Relaxed crystal structures

AcNiAl (P213), relaxed in r2SCAN:
{"group": "P2_13", "cell": {"a": 6.548}, "sites": [["Ac", "4a", 0.0898, 0.0898, 0.0898], ["Ni", "4a", 0.8268, 0.8268, 0.8268], ["Al", "4a", 0.4035, 0.4035, 0.4035]]}

ScNiIn (P-62m), relaxed in r2SCAN:
{"group": "P-62m", "cell": {"a": 7.323, "c": 3.418}, "sites": [["Sc", "3f", 0.4033, 0, 0], ["Ni", "1a", 0, 0, 0], ["Ni", "2d", "1/3", "2/3", 0.5], ["In", "3g", 0.7331, 0, 0.5]]}

DyPtIn (Pnma), relaxed in r2SCAN:
{"group": "Pnma", "cell": {"a": 6.993, "b": 4.493, "c": 8.257}, "sites": [["Dy", "4c", 0.0313, 0.25, 0.1792], ["Pt", "4c", 0.2467, 0.25, 0.883], ["In", "4c", 0.1468, 0.25, 0.5625]]}
